Crystal record: Nb3Ir3Ge2Si (P-62m)

Nb3Ir3Ge2Si was built from Nb3Ru3Ge2Si (P31m; itself a constructed crystal) by replacing Ru by Ir.

Structure relaxed by PBEsol in the program Quantum ESPRESSO. Also run on that structure: mBEEF (VASP) and r2SCAN (GPAW). Relaxed separately: the machine-learned potential PET-OMat-S.

Computing times, on virtual CPUs of a shared Intel Xeon server
Method | k-points | One run
PBEsol (Quantum ESPRESSO) | 6×6×9 | 94 s on 6 CPUs
mBEEF (VASP) | 6×6×9 | not given
r2SCAN (GPAW) | 6×6×9 | not given
PET-OMat-S | n/a | under 1 s on 1 CPU
One run is the wall time to compute the 9-atom cell from scratch, at fixed geometry with those k-points, plus any analysis of its bands, orbitals and charges, which differs between methods.

mBEEF is a meta-GGA that was fitted to molecules, solids and adsorption together. The density of states is a broadened average over interpolated bands, and can be 20% or more from the value at the Fermi level itself.

data_Nb3Ir3Ge2Si
_symmetry_space_group_name_H-M 'P-62m'
_symmetry_Int_Tables_number 189
_cell_length_a 6.438
_cell_length_b 6.438
_cell_length_c 3.783
_cell_angle_alpha 90
_cell_angle_beta 90
_cell_angle_gamma 120
loop_
_atom_site_label
_atom_site_fract_x
_atom_site_fract_y
_atom_site_fract_z
Si1 0 0 0
Ge1 0.3333 0.6667 0.5
Nb1 0 0.5883 0
Ir1 0 0.2476 0.5

At 0 K, PET-OMat-S finds no imaginary vibration in a supercell of 72 atoms.

Property | Method and value
Formation energy (eV/atom) | PBEsol gives −0.613, PET-OMat-S gives −0.573
Volume per atom (Å³) | PBEsol gives 15.09, PET-OMat-S gives 15.61
Bulk modulus (GPa) | PET-OMat-S gives 224
Density of states at E_F (states/eV per atom) | PBEsol gives 0.92, mBEEF gives 0.83, r2SCAN gives 0.84

It has no band gap in PBEsol, and the states at the Fermi level are mainly Nb d and Ir d.